Relaxed structures from a DFT study of C on S's site in Ge4Se3S (P-1)

They can include metastable forms and reference structures, such as a clean host or a free molecule. Learned potentials proposed many of the starting structures, and made any amorphous part.

A periodic cell (CGe32S7Se24, charge -2), relaxed in r2SCAN+rVV10:
64
Lattice="-11.7588 0.0165 -0.0215 3.5389 -2.9523 -10.8487 -3.7098 -11.5476 0.0072" pbc="T T T"
Ge -6.983 -7.529 -9.671
Ge -11.704 -13.497 -9.458
Ge -5.881 -13.455 -9.524
Ge -1.051 -7.713 -9.522
Ge -4.614 -4.794 -9.533
Ge -3.416 -10.598 -9.428
Ge -9.295 -10.503 -9.445
Se -3.564 -8.071 -9.267
Se -1.131 -5.19 -9.254
Ge 1.439 -4.853 -9.277
Se -2.445 -13.853 -9.197
Se -8.373 -13.794 -9.204
Se -5.932 -10.928 -9.234
Se -0.044 -10.939 -9.227
Se -9.469 -7.97 -9.219
Se -7.069 -5.087 -9.22
S -2.952 -10.973 -7.055
S -8.833 -10.876 -7.074
Se -6.533 -7.937 -7.105
S -4.068 -5.174 -7.139
Se -0.663 -8.049 -7.017
Se -1.712 -2.262 -7.032
S -10.092 -5.116 -6.91
Se -7.611 -2.114 -6.942
Ge -4.026 -7.555 -6.775
Ge -1.675 -4.824 -6.76
Ge -8.821 -13.299 -6.675
Ge -12.31 -10.599 -6.728
Ge -6.452 -10.447 -6.74
Ge -9.917 -7.503 -6.672
Ge 0.787 -1.827 -6.714
Ge -8.091 -4.305 -5.434
Ge -10.234 -9.795 -4.182
Ge -4.319 -9.811 -4.154
Ge -7.897 -6.956 -4.192
Ge -2.004 -6.947 -4.178
Ge -11.14 -3.836 -4.229
Ge -9.091 -1.394 -4.243
Ge -5.442 -3.95 -4.127
Ge -3.065 -1.132 -4.131
Se -10.178 -12.306 -3.878
S -7.834 -9.406 -3.854
Se -11.272 -6.5 -3.892
Se -5.398 -6.497 -3.876
C -9.136 -3.429 -3.946
S -1.948 -9.366 -3.806
S -3.038 -3.549 -3.824
Se -4.279 -12.303 -3.728
Ge -8.698 -3.781 -1.989
Se -8.377 -6.369 -1.765
Se -10.737 -9.39 -1.684
Se -4.871 -9.356 -1.673
Se -2.476 -6.456 -1.665
Se -11.825 -3.621 -1.667
Se -6.083 -3.585 -1.723
Se -9.365 -0.714 -1.68
Se -3.531 -0.69 -1.633
Ge -13.251 -9.737 -1.472
Ge -7.393 -9.702 -1.484
Ge -2.597 -3.913 -1.468
Ge -10.833 -6.84 -1.418
Ge -4.97 -6.837 -1.363
Ge -6.061 -1.071 -1.395
Ge -0.025 -1.171 -1.077

A periodic cell (CGe32S7Se24, atomic moments summing to 1.4 μB), relaxed in r2SCAN+rVV10:
64
Lattice="-11.7588 0.0165 -0.0215 3.5389 -2.9523 -10.8487 -3.7098 -11.5476 0.0072" pbc="T T T"
Ge -6.957 -7.635 -9.598
Ge -11.76 -13.463 -9.454
Ge -5.901 -13.452 -9.533
Ge -1.037 -7.697 -9.521
Ge -4.531 -4.811 -9.516
Ge -3.414 -10.606 -9.437
Ge -9.305 -10.538 -9.43
Se -3.557 -8.061 -9.312
Se -1.096 -5.163 -9.274
Se -7.024 -5.141 -9.265
Ge 1.442 -4.8 -9.281
Se -8.396 -13.818 -9.203
Se -2.492 -13.82 -9.186
Se -5.929 -10.923 -9.242
Se -0.058 -10.937 -9.206
Se -9.458 -7.992 -9.21
S -8.852 -10.904 -7.06
Se -6.509 -7.948 -7.076
S -4.07 -5.179 -7.122
S -2.995 -10.918 -7.047
Se -0.654 -8.006 -7.006
Se -1.751 -2.26 -7.038
S -10.065 -5.077 -6.896
Se -7.65 -2.133 -6.934
Ge -3.979 -7.583 -6.823
Ge -1.675 -4.819 -6.773
Ge -8.835 -13.322 -6.68
Ge -2.979 -13.33 -6.671
Ge -12.358 -10.56 -6.697
Ge -6.46 -10.489 -6.741
Ge -9.906 -7.492 -6.671
Ge -8.109 -4.28 -5.497
Ge -4.29 -9.873 -4.204
Ge -10.25 -9.748 -4.182
Ge -2 -6.987 -4.178
Ge -7.858 -6.94 -4.223
Ge -5.4 -3.992 -4.182
Ge -11.151 -3.828 -4.216
Ge -9.086 -1.351 -4.2
Ge -2.98 -1.186 -4.186
C -9.15 -3.401 -3.976
Se -10.218 -12.283 -3.904
S -7.847 -9.372 -3.874
Se -11.262 -6.473 -3.907
Se -5.37 -6.517 -3.877
S -1.912 -9.419 -3.817
S -3.003 -3.616 -3.843
Se -4.237 -12.336 -3.709
Ge -8.665 -3.781 -2.032
Se -8.385 -6.334 -1.792
Se -6.086 -3.573 -1.777
Se -10.734 -9.354 -1.674
Se -4.861 -9.403 -1.702
Se -2.465 -6.491 -1.666
Se -11.768 -3.671 -1.676
Se -9.316 -0.755 -1.656
Se -3.53 -0.697 -1.696
Ge -13.243 -9.74 -1.471
Ge -7.375 -9.719 -1.501
Ge -2.56 -3.949 -1.476
Ge -4.96 -6.894 -1.361
Ge -10.842 -6.8 -1.426
Ge -6.046 -1.059 -1.426
Ge -11.644 -1.287 -0.795

A periodic cell (CGe32S7Se24, charge -1, atomic moments summing to 0.7 μB), relaxed in r2SCAN+rVV10:
64
Lattice="-11.7588 0.0165 -0.0215 3.5389 -2.9523 -10.8487 -3.7098 -11.5476 0.0072" pbc="T T T"
Ge -6.966 -7.619 -9.64
Ge -11.767 -13.45 -9.459
Ge -5.891 -13.448 -9.531
Ge -1.051 -7.701 -9.526
Ge -4.531 -4.797 -9.525
Ge -3.419 -10.601 -9.427
Ge -9.32 -10.514 -9.448
Se -3.565 -8.063 -9.283
Se -1.109 -5.167 -9.263
Ge 1.426 -4.8 -9.274
Se -8.388 -13.804 -9.212
Se -2.496 -13.813 -9.182
Se -5.935 -10.923 -9.238
Se -0.076 -10.92 -9.211
Se -9.464 -7.974 -9.218
Se -7.022 -5.132 -9.243
S -8.858 -10.874 -7.078
Se -6.518 -7.944 -7.101
S -4.07 -5.168 -7.131
S -2.999 -10.927 -7.041
Se -0.669 -8.018 -7.016
Se -1.75 -2.257 -7.033
Se -7.656 -2.103 -6.951
S -10.113 -5.074 -6.903
Ge -4.001 -7.567 -6.787
Ge -1.673 -4.815 -6.76
Ge -8.852 -13.297 -6.685
Ge -2.978 -13.334 -6.665
Ge -12.356 -10.566 -6.704
Ge -6.471 -10.469 -6.738
Ge -9.928 -7.479 -6.674
Ge -8.104 -4.287 -5.503
Ge -4.279 -9.883 -4.207
Ge -10.237 -9.768 -4.201
Ge -7.877 -6.962 -4.231
Ge -2.003 -6.988 -4.167
Ge -5.384 -3.977 -4.179
Ge -11.146 -3.82 -4.186
Ge -9.103 -1.355 -4.191
Ge -2.962 -1.2 -4.193
C -9.144 -3.404 -3.971
Se -10.209 -12.296 -3.923
S -7.834 -9.411 -3.882
Se -11.27 -6.479 -3.911
Se -5.38 -6.513 -3.886
S -1.909 -9.42 -3.815
S -2.971 -3.623 -3.835
Se -4.22 -12.346 -3.713
Ge -8.665 -3.776 -2.028
Se -8.373 -6.342 -1.797
Se -6.073 -3.574 -1.77
Se -10.725 -9.375 -1.697
Se -4.863 -9.408 -1.703
Se -2.463 -6.496 -1.652
Se -3.51 -0.705 -1.696
Se -11.76 -3.692 -1.635
Se -9.293 -0.757 -1.636
Ge -13.229 -9.75 -1.463
Ge -7.376 -9.733 -1.516
Ge -2.552 -3.953 -1.463
Ge -6.03 -1.061 -1.453
Ge -4.964 -6.898 -1.377
Ge -10.828 -6.814 -1.429
Ge -11.615 -1.303 -0.748

A periodic cell (CGe32S7Se24), relaxed in r2SCAN+rVV10:
64
Lattice="-11.7588 0.0165 -0.0215 3.5389 -2.9523 -10.8487 -3.7098 -11.5476 0.0072" pbc="T T T"
Ge -11.771 -13.418 -9.519
Ge -5.873 -13.419 -9.487
Ge -6.949 -7.652 -9.498
Ge -1.09 -7.648 -9.458
Ge -9.32 -10.578 -9.418
Ge -3.422 -10.559 -9.356
Ge -4.513 -4.807 -9.388
Ge 1.329 -4.785 -9.417
Se -8.377 -13.816 -9.195
Se -2.505 -13.807 -9.166
Se -5.948 -10.886 -9.189
Se -0.08 -10.91 -9.17
Se -9.446 -8.033 -9.211
Se -3.586 -8.024 -9.166
Se -7.049 -5.123 -9.195
Se -1.189 -5.122 -9.175
S -9.958 -5.133 -7.058
S -8.874 -10.917 -7.039
S -2.985 -10.909 -6.986
Se -6.536 -7.987 -6.976
Se -0.648 -7.993 -6.962
S -4.094 -5.116 -7.003
Se -7.636 -2.22 -7.011
Se -1.755 -2.196 -6.989
Ge -8.824 -13.333 -6.703
Ge -12.356 -10.533 -6.672
Ge -6.488 -10.544 -6.695
Ge -9.897 -7.546 -6.721
Ge -4.008 -7.541 -6.665
Ge -7.581 -4.754 -6.725
Ge -1.68 -4.725 -6.663
Ge -2.939 -13.33 -6.634
Ge -7.844 -7.019 -4.278
Ge -5.395 -3.972 -4.211
Ge -10.264 -9.757 -4.134
Ge -4.346 -9.722 -4.117
Ge -1.997 -6.912 -4.133
Ge -11.156 -3.863 -4.146
Ge -9.078 -1.353 -4.145
Ge -3.169 -1.12 -4.092
Se -11.237 -6.472 -3.863
Se -10.221 -12.292 -3.837
Se -4.357 -12.256 -3.795
S -7.842 -9.396 -3.806
S -1.969 -9.325 -3.774
Se -5.359 -6.507 -3.822
S -3.068 -3.542 -3.783
C -9.287 -3.294 -3.652
Ge -8.329 -4.078 -2.298
Se -8.378 -6.376 -1.687
Se -11.899 -3.555 -1.672
Se -6.085 -3.561 -1.652
Se -9.47 -0.652 -1.676
Se -4.877 -9.36 -1.618
Se -10.763 -9.345 -1.638
Se -2.453 -6.432 -1.625
Se -3.616 -0.642 -1.587
Ge -13.3 -9.686 -1.418
Ge -7.405 -9.659 -1.415
Ge -10.912 -6.802 -1.39
Ge -2.627 -3.9 -1.404
Ge -6.15 -0.98 -1.36
Ge -4.937 -6.842 -1.291
Ge -0.195 -1.055 -1.303

A periodic cell (CGe32S7Se24), relaxed in r2SCAN+rVV10:
64
Lattice="-11.7588 0.0165 -0.0215 3.5389 -2.9523 -10.8487 -3.7098 -11.5476 0.0072" pbc="T T T"
Ge -11.748 -13.456 -9.471
Ge -5.894 -13.432 -9.541
Ge -6.903 -7.727 -9.507
Ge -1.052 -7.68 -9.478
Ge -9.321 -10.59 -9.416
Ge -3.443 -10.547 -9.412
Ge -4.487 -4.801 -9.443
Ge 1.377 -4.802 -9.379
Se -8.382 -13.807 -9.194
Se -2.492 -13.832 -9.157
Se -5.968 -10.904 -9.212
Se -9.42 -8.039 -9.235
Se -3.558 -8.006 -9.216
Se -7.01 -5.18 -9.249
Se -1.117 -5.151 -9.167
Se -0.076 -10.955 -9.147
S -8.87 -10.942 -7.039
S -3.006 -10.905 -7.036
Se -6.512 -8 -7
Se -0.612 -8.02 -6.998
S -9.835 -5.204 -6.994
S -4.083 -5.141 -7.041
Se -7.624 -2.275 -6.974
Se -1.754 -2.192 -7.026
Ge -7.423 -4.812 -6.754
Ge -8.817 -13.351 -6.683
Ge -2.97 -13.31 -6.667
Ge -6.48 -10.551 -6.71
Ge -12.373 -10.545 -6.669
Ge -9.837 -7.661 -6.718
Ge -3.992 -7.552 -6.699
Ge -1.681 -4.724 -6.673
Ge -10.993 -4.114 -4.77
Ge -6.852 -12.642 -4.172
Ge -7.943 -6.944 -4.173
Ge -5.347 -4.003 -4.194
Ge -10.324 -9.869 -4.088
Ge -4.404 -9.696 -4.083
Ge -2.073 -6.844 -4.131
Ge -9.31 -1.338 -4.04
Se -11.299 -6.57 -3.913
S -2.971 -3.528 -3.923
Se -10.319 -12.429 -3.763
Se -4.336 -12.263 -3.805
S -7.908 -9.342 -3.793
S -2.031 -9.243 -3.781
Se -5.398 -6.565 -3.846
C -9.685 -3.314 -3.437
Se -11.185 -3.48 -2.054
Ge -8.618 -3.764 -1.758
Se -8.399 -6.323 -1.706
Se -3.562 -0.608 -1.66
Se -4.91 -9.383 -1.594
Se -10.806 -9.342 -1.626
Se -2.535 -6.312 -1.618
Se -5.574 -3.691 -1.616
Se -9.518 -0.481 -1.598
Ge -2.972 -3.799 -1.523
Ge -7.452 -9.647 -1.43
Ge -13.341 -9.531 -1.434
Ge -10.867 -6.762 -1.42
Ge -5.004 -6.848 -1.325
Ge -6.004 -1.175 -1.326
Ge -0.146 -1.117 -1.318

A periodic cell (CGe32S7Se24, atomic moments summing to 1.3 μB), relaxed in r2SCAN+rVV10:
64
Lattice="-11.7588 0.0165 -0.0215 3.5389 -2.9523 -10.8487 -3.7098 -11.5476 0.0072" pbc="T T T"
Ge -6.963 -7.649 -9.556
Ge -11.775 -13.42 -9.488
Ge -5.865 -13.425 -9.488
Ge -1.083 -7.657 -9.481
Ge -9.338 -10.566 -9.428
Ge -3.43 -10.574 -9.377
Ge -4.521 -4.797 -9.448
Ge 1.345 -4.802 -9.389
Se -8.371 -13.801 -9.219
Se -5.955 -10.895 -9.206
Se -0.095 -10.912 -9.157
Se -9.465 -8.027 -9.223
Se -3.58 -8.035 -9.203
Se -7.047 -5.119 -9.238
Se -1.174 -5.13 -9.177
Se -2.504 -13.82 -9.137
S -4.096 -5.119 -7.056
S -8.877 -10.909 -7.05
S -3.009 -10.917 -6.994
Se -6.546 -7.974 -7.032
Se -0.668 -7.996 -6.973
S -9.944 -5.149 -7.036
Se -7.623 -2.238 -6.993
Se -1.756 -2.2 -6.978
Ge -8.811 -13.331 -6.72
Ge -12.378 -10.526 -6.671
Ge -6.493 -10.515 -6.712
Ge -9.898 -7.568 -6.718
Ge -4.029 -7.537 -6.712
Ge -7.553 -4.784 -6.744
Ge -1.705 -4.745 -6.671
Ge -2.948 -13.336 -6.613
Ge -7.917 -6.921 -4.168
Ge -11.039 -3.88 -4.15
Ge -5.459 -3.945 -4.158
Ge -10.265 -9.758 -4.146
Ge -4.344 -9.72 -4.128
Ge -1.993 -6.912 -4.121
Ge -9.007 -1.446 -4.14
Ge -3.122 -1.138 -4.134
Se -10.199 -12.308 -3.857
Se -11.233 -6.479 -3.857
Se -4.311 -12.254 -3.786
S -7.865 -9.347 -3.824
S -1.965 -9.335 -3.781
Se -5.393 -6.493 -3.841
S -3.074 -3.559 -3.814
C -9.184 -3.367 -3.602
Ge -8.577 -3.847 -1.797
Se -8.364 -6.387 -1.695
Se -11.898 -3.55 -1.678
Se -6.046 -3.563 -1.686
Se -9.459 -0.662 -1.676
Se -10.754 -9.364 -1.645
Se -4.903 -9.333 -1.633
Se -2.485 -6.426 -1.621
Se -3.581 -0.645 -1.633
Ge -7.425 -9.656 -1.451
Ge -13.279 -9.685 -1.427
Ge -10.844 -6.819 -1.363
Ge -2.637 -3.894 -1.445
Ge -6.086 -1.041 -1.37
Ge -4.981 -6.813 -1.338
Ge -0.18 -1.067 -1.281

A periodic cell (CGe72S17Se54, charge -1, atomic moments summing to 0.7 μB), relaxed in r2SCAN+rVV10:
144
Lattice="7.2487 8.5952 -10.8559 7.1351 8.7137 10.8612 10.3895 -8.62 10.8881" pbc="T T T"
S 5.415 6.431 -6.825
Ge 10.338 9.715 -6.677
Ge 7.339 7.265 -5.388
Ge 7.605 4.617 -4.166
Ge 10.058 7.565 -4.183
Se 10.095 5.036 -3.843
S 12.454 7.988 -3.817
Ge 6.796 7.779 -1.927
Se 7.092 5.205 -1.754
Se 9.401 7.955 -1.775
Se 4.723 2.193 -1.648
Se 10.584 2.189 -1.63
Se 12.982 5.096 -1.607
Se 11.907 10.852 -1.633
Ge 13.94 1.845 -1.4
Ge 2.197 1.869 -1.426
Ge 8.049 1.874 -1.447
Ge 4.634 4.744 -1.364
Ge 12.822 7.64 -1.445
Ge 9.388 10.465 -1.374
Ge 11.77 13.389 -1.419
Ge 10.48 4.724 -1.328
Ge 15.623 12.728 1.323
Ge 11.945 1.048 1.403
Ge 6.018 1.055 1.366
Ge 8.502 3.924 1.445
Ge 10.865 6.834 1.374
Ge 16.742 6.824 1.394
Ge 17.835 0.964 1.484
Ge 14.384 3.922 1.488
Ge 13.289 9.767 1.465
Se 5.974 3.6 1.648
Se 8.355 6.465 1.612
Se 3.515 0.701 1.674
Se 9.438 0.675 1.653
Se 15.335 0.662 1.744
Se 17.748 3.528 1.73
Se 11.853 3.591 1.679
Se 14.227 6.461 1.666
Se 10.766 9.374 1.656
Se 16.652 9.356 1.653
Se 13.12 12.304 1.7
Se 15.536 15.167 1.726
S 4.142 -2.217 3.79
S 10.022 -2.223 3.841
S 3.074 3.559 3.833
S 8.934 3.565 3.812
S 7.852 9.33 3.799
S 13.733 9.349 3.815
Se 16.066 12.283 3.837
Se 6.464 0.714 3.855
Se 12.337 0.726 3.9
S 14.805 3.573 3.856
Se 5.393 6.494 3.851
Se 11.259 6.495 3.871
Se 17.142 6.491 3.893
Se 10.184 12.262 3.896
Se 18.213 0.767 4.02
Ge 6.502 -1.852 4.146
Ge 8.984 1.129 4.14
Ge 5.451 3.945 4.136
Ge 7.916 6.903 4.104
Ge 13.79 6.925 4.149
Ge 10.23 9.708 4.142
Ge 16.128 9.746 4.141
Ge 12.409 -1.838 4.206
Ge 14.843 1.159 4.221
Ge 11.314 3.942 4.163
Ge 17.197 3.927 4.225
Ge 19.667 6.897 4.152
Ge 12.711 12.738 4.22
Ge 14.71 -0.903 6.733
Ge 16.803 1.59 6.735
Ge 5.122 1.82 6.731
Ge 7.588 4.782 6.73
Ge 9.897 7.585 6.745
Ge 12.386 10.534 6.722
Ge 18.264 10.536 6.746
Ge 6.201 -3.961 6.756
Ge 12.079 -3.941 6.775
Ge 8.657 -0.983 6.769
Ge 10.988 1.824 6.777
Ge 19.321 4.748 6.765
Ge 13.459 4.774 6.771
Ge 15.771 7.595 6.775
Ge 21.68 7.567 6.806
Se 8.714 -3.543 7.05
C 16.713 -0.463 6.981
Se 7.643 2.228 7.027
Se 19.355 2.202 7.045
Se 12.424 7.988 7.027
Se 18.305 7.987 7.044
S 14.774 10.87 7.038
Se 14.582 -3.517 7.06
S 11.035 -0.602 7.09
Se 13.501 2.23 7.084
S 21.717 5.135 7.11
S 9.963 5.163 7.082
S 15.834 5.167 7.095
S 20.645 10.917 7.096
Se 14.013 -0.649 9.238
Se 16.423 2.222 9.245
Se 7.058 5.097 9.219
Se 12.924 5.138 9.247
Se 18.803 5.105 9.249
Se 9.492 8.039 9.237
Se 9.221 -6.427 9.261
Se 11.627 -3.504 9.263
Se 8.112 -0.645 9.256
Se 10.538 2.268 9.26
Se 15.333 8.048 9.262
Se 21.221 8.017 9.292
Ge 16.276 4.76 9.445
Ge 9.127 -3.889 9.548
Ge 11.486 -0.962 9.45
Ge 8.034 1.9 9.539
Ge 10.397 4.807 9.458
Ge 18.714 7.646 9.544
Ge 12.825 7.671 9.542
Ge 13.94 1.86 9.603
Ge 7.012 7.619 9.608
Ge 15.371 -1.801 12.225
Ge 14.29 3.998 12.236
Ge 13.009 -4.714 12.349
Ge 11.923 1.09 12.3
Ge 17.816 1.077 12.306
Ge 20.187 3.999 12.28
Ge 16.742 6.841 12.341
Ge 10.729 6.861 12.263
Se 12.864 -2.163 12.519
Se 15.281 0.743 12.525
Se 11.782 3.629 12.494
Se 17.668 3.616 12.529
Se 14.209 6.527 12.529
Ge 22.698 6.845 12.531
Se 20.117 6.526 12.587
S 12.365 0.724 14.673
Se 14.691 3.645 14.74
Ge 14.743 1.094 15.016
Ge 11.328 4.085 14.977
Ge 17.215 4.061 15.015
Ge 16.895 1.918 17.641
Se 16.95 -0.625 17.957
S 19.274 2.329 17.964

A periodic cell (CGe72S17Se54, charge -2), relaxed in r2SCAN+rVV10:
144
Lattice="7.2487 8.5952 -10.8559 7.1351 8.7137 10.8612 10.3895 -8.62 10.8881" pbc="T T T"
Ge 10.309 9.764 -6.677
Ge 7.35 7.257 -5.383
Ge 7.554 4.619 -4.137
Ge 13.423 4.638 -4.095
Ge 10.025 7.603 -4.133
Ge 12.34 10.425 -4.096
Se 10.064 5.056 -3.855
S 12.444 8 -3.804
Ge 6.761 7.781 -1.96
Se 7.088 5.182 -1.717
Se 9.378 7.953 -1.719
Se 4.704 2.173 -1.619
Se 10.557 2.187 -1.614
Se 12.962 5.092 -1.604
Se 11.912 10.847 -1.598
Ge 13.919 1.844 -1.396
Ge 2.18 1.854 -1.412
Ge 8.022 1.862 -1.443
Ge 4.616 4.732 -1.377
Ge 12.809 7.644 -1.436
Ge 9.376 10.465 -1.381
Ge 11.765 13.39 -1.406
Ge 10.45 4.726 -1.348
Ge 15.598 12.735 1.33
Ge 6.001 1.065 1.37
Ge 11.931 1.054 1.403
Ge 8.483 3.936 1.438
Ge 10.837 6.844 1.361
Ge 16.733 6.838 1.404
Ge 17.822 0.999 1.487
Ge 14.378 3.921 1.493
Ge 13.271 9.766 1.467
Se 5.96 3.61 1.635
Se 8.325 6.479 1.612
Se 10.742 9.377 1.647
Se 3.494 0.725 1.669
Se 9.421 0.687 1.657
Se 15.313 0.662 1.719
Se 11.845 3.596 1.662
Se 17.717 3.582 1.677
Se 14.212 6.464 1.666
Se 16.628 9.376 1.673
Se 13.09 12.303 1.688
Se 15.511 15.173 1.741
S 4.112 -2.196 3.804
S 10.011 -2.218 3.844
S 3.043 3.611 3.815
S 8.915 3.57 3.811
S 7.824 9.341 3.79
S 13.709 9.359 3.826
Se 16.028 12.309 3.848
Se 6.439 0.729 3.865
Se 12.335 0.714 3.899
S 14.812 3.554 3.859
Se 11.25 6.502 3.865
Se 17.14 6.483 3.89
S 15.734 -2.201 4.034
Se 18.194 0.845 4
Ge 6.479 -1.839 4.148
Ge 8.963 1.138 4.142
Ge 11.302 3.947 4.148
Ge 5.42 3.973 4.122
Ge 7.89 6.919 4.103
Ge 10.201 9.722 4.136
Ge 18.541 12.704 4.148
Ge 12.42 -1.853 4.182
Ge 14.851 1.14 4.199
Ge 17.219 3.893 4.19
Ge 13.779 6.934 4.152
Ge 19.65 6.909 4.154
Ge 16.101 9.771 4.16
Ge 12.671 12.747 4.214
Ge 14.697 -0.893 6.709
Ge 16.764 1.577 6.709
Ge 7.566 4.782 6.737
Ge 9.877 7.578 6.746
Ge 12.348 10.536 6.747
Ge 12.083 -3.96 6.766
Ge 8.628 -0.98 6.776
Ge 10.977 1.812 6.777
Ge 19.324 4.723 6.761
Ge 13.451 4.763 6.769
Ge 15.755 7.582 6.776
Ge 21.667 7.558 6.797
Ge 18.229 10.541 6.76
Se 14.582 -3.563 7.042
Se 8.694 -3.544 7.041
C 16.696 -0.47 6.981
Se 7.628 2.233 7.025
Se 19.381 2.194 7.034
Se 12.401 7.98 7.035
Se 18.287 7.991 7.046
S 11.012 -0.609 7.09
Se 13.5 2.214 7.069
S 21.72 5.132 7.112
S 9.947 5.156 7.081
S 15.824 5.156 7.093
S 14.739 10.866 7.051
S 20.618 10.92 7.097
Se 7.052 5.102 9.236
Se 18.791 5.099 9.25
Se 9.478 8.022 9.246
Se 9.196 -6.428 9.27
Se 11.616 -3.512 9.259
Se 14.013 -0.656 9.26
Se 8.096 -0.639 9.264
Se 16.423 2.219 9.253
Se 10.531 2.259 9.267
Se 12.913 5.125 9.258
Se 15.321 8.028 9.271
Se 21.206 8.016 9.285
Ge 11.492 -0.964 9.446
Ge 16.264 4.752 9.449
Ge 9.111 -3.888 9.544
Ge 8.017 1.902 9.541
Ge 10.387 4.803 9.464
Ge 18.697 7.631 9.546
Ge 12.808 7.657 9.547
Ge 13.934 1.855 9.59
Ge 6.992 7.619 9.62
Ge 15.344 -1.758 12.206
Ge 14.258 4.006 12.245
Ge 12.986 -4.675 12.325
Ge 11.901 1.109 12.32
Ge 17.768 1.092 12.292
Ge 20.146 4.006 12.265
Ge 16.712 6.845 12.345
Ge 10.699 6.883 12.274
Se 12.837 -2.125 12.514
Se 15.245 0.772 12.531
Se 17.624 3.632 12.518
Se 11.746 3.65 12.511
Se 14.181 6.535 12.523
Se 20.078 6.53 12.546
Ge 22.667 6.833 12.524
Se 15.758 -2.101 14.729
S 12.34 0.745 14.694
Se 20.524 3.644 14.772
Se 14.665 3.663 14.75
Ge 14.722 1.114 15.023
Ge 17.197 4.073 15.014
Ge 16.874 1.919 17.649
Se 16.931 -0.624 17.961
S 19.256 2.311 17.971

A periodic cell (CGe72S17Se54), relaxed in r2SCAN+rVV10:
144
Lattice="7.2487 8.5952 -10.8559 7.1351 8.7137 10.8612 10.3895 -8.62 10.8881" pbc="T T T"
S 5.525 6.371 -7.096
Se 7.835 9.291 -7.035
Ge 7.903 6.745 -6.784
Ge 7.621 4.551 -4.284
Ge 10.092 7.554 -4.263
Se 10.127 5.007 -3.897
Se 4.241 5.051 -3.921
S 12.43 7.962 -3.842
Ge 7.151 7.453 -2.284
Se 10.6 2.137 -1.667
Se 4.71 2.186 -1.664
Se 13.021 5.042 -1.659
Se 7.096 5.12 -1.733
Se 9.435 7.948 -1.726
Se 11.89 10.832 -1.648
Ge 2.176 1.847 -1.479
Ge 8.07 1.839 -1.476
Ge 12.855 7.584 -1.465
Ge 11.76 13.386 -1.477
Ge 13.947 1.813 -1.445
Ge 4.545 4.733 -1.443
Ge 10.517 4.666 -1.374
Ge 9.354 10.535 -1.44
Ge 6.061 1.049 1.316
Ge 17.812 1.027 1.347
Ge 10.861 6.806 1.339
Ge 16.738 6.804 1.339
Ge 15.653 12.586 1.324
Ge 11.949 1.033 1.351
Ge 8.507 3.908 1.418
Ge 14.387 3.887 1.434
Ge 13.292 9.671 1.398
Se 3.55 0.678 1.592
Se 9.434 0.675 1.609
Se 15.312 0.661 1.647
Se 5.978 3.587 1.59
Se 11.858 3.571 1.618
Se 17.726 3.56 1.634
Se 8.35 6.448 1.578
Se 14.224 6.433 1.609
Se 10.765 9.343 1.592
Se 16.643 9.344 1.616
Se 13.144 12.217 1.591
Se 15.567 15.12 1.599
S 7.846 9.326 3.746
S 4.147 -2.224 3.778
S 10.02 -2.231 3.789
Se 6.468 0.712 3.817
S 8.93 3.545 3.782
S 14.809 3.542 3.805
S 3.053 3.551 3.754
Se 5.384 6.485 3.796
Se 11.272 6.475 3.834
Se 17.149 6.465 3.841
S 13.723 9.309 3.767
Se 16.06 12.237 3.833
Se 10.183 12.25 3.807
Se 12.343 0.697 3.854
Ge 12.411 -1.854 4.141
Ge 6.541 -1.84 4.098
Ge 3.116 1.128 4.081
Ge 8.996 1.117 4.101
Ge 5.441 3.934 4.079
Ge 11.319 3.92 4.106
Ge 17.198 3.905 4.141
Ge 7.914 6.896 4.065
Ge 13.796 6.884 4.099
Ge 10.231 9.694 4.08
Ge 16.109 9.673 4.104
Ge 12.706 12.657 4.078
Ge 14.871 1.111 4.167
Ge 6.218 -4 6.702
Ge 12.11 -3.97 6.709
Ge 8.654 -1.012 6.711
Ge 14.739 -0.935 6.715
Ge 16.803 1.567 6.742
Ge 5.081 1.81 6.718
Ge 10.983 1.78 6.72
Ge 19.32 4.702 6.698
Ge 7.567 4.769 6.697
Ge 13.453 4.751 6.709
Ge 15.772 7.549 6.718
Ge 9.893 7.563 6.704
Ge 12.359 10.543 6.707
Ge 18.271 10.496 6.705
Se 8.736 -3.569 6.99
Se 7.613 2.217 6.982
Se 13.506 2.202 7.011
Se 19.38 2.157 6.97
S 9.955 5.137 7.028
S 21.717 5.107 7.04
Se 18.307 7.944 6.989
Se 12.418 7.988 6.981
S 14.769 10.878 7.007
S 20.653 10.885 7.042
S 11.024 -0.639 7.053
S 15.831 5.138 7.058
C 16.602 -0.378 7.238
Se 9.225 -6.458 9.203
Se 11.653 -3.545 9.206
Se 8.111 -0.661 9.207
Se 13.979 -0.671 9.169
Se 10.53 2.238 9.206
Se 16.401 2.245 9.189
Se 7.041 5.11 9.186
Se 12.919 5.106 9.2
Se 18.805 5.068 9.191
Se 9.463 8.015 9.194
Se 15.337 8.027 9.213
Se 21.231 7.983 9.219
Ge 11.483 -0.995 9.424
Ge 10.392 4.783 9.396
Ge 16.268 4.764 9.428
Ge 9.146 -3.924 9.49
Ge 13.907 1.847 9.515
Ge 8.019 1.88 9.481
Ge 6.95 7.647 9.46
Ge 12.822 7.643 9.479
Ge 18.722 7.602 9.489
Ge 15.368 -1.787 12.184
Ge 14.283 3.988 12.193
Ge 20.161 3.986 12.194
Ge 13 -4.712 12.27
Ge 11.923 1.069 12.273
Ge 17.799 1.067 12.264
Ge 16.721 6.844 12.279
Ge 22.594 6.843 12.281
Ge 10.845 6.851 12.265
Se 12.857 -2.165 12.458
Se 15.269 0.753 12.489
Se 11.77 3.617 12.467
Se 17.65 3.61 12.468
Se 14.188 6.524 12.472
Se 20.073 6.514 12.497
S 12.358 0.706 14.644
Se 14.693 3.643 14.695
Ge 12.426 -1.721 14.955
Ge 14.744 1.088 14.976
Ge 11.347 4.059 14.959
Ge 17.219 4.059 14.964
Ge 14.41 -1.061 17.579
Ge 16.896 1.924 17.571
Se 16.937 -0.633 17.846
S 19.281 2.3 17.899
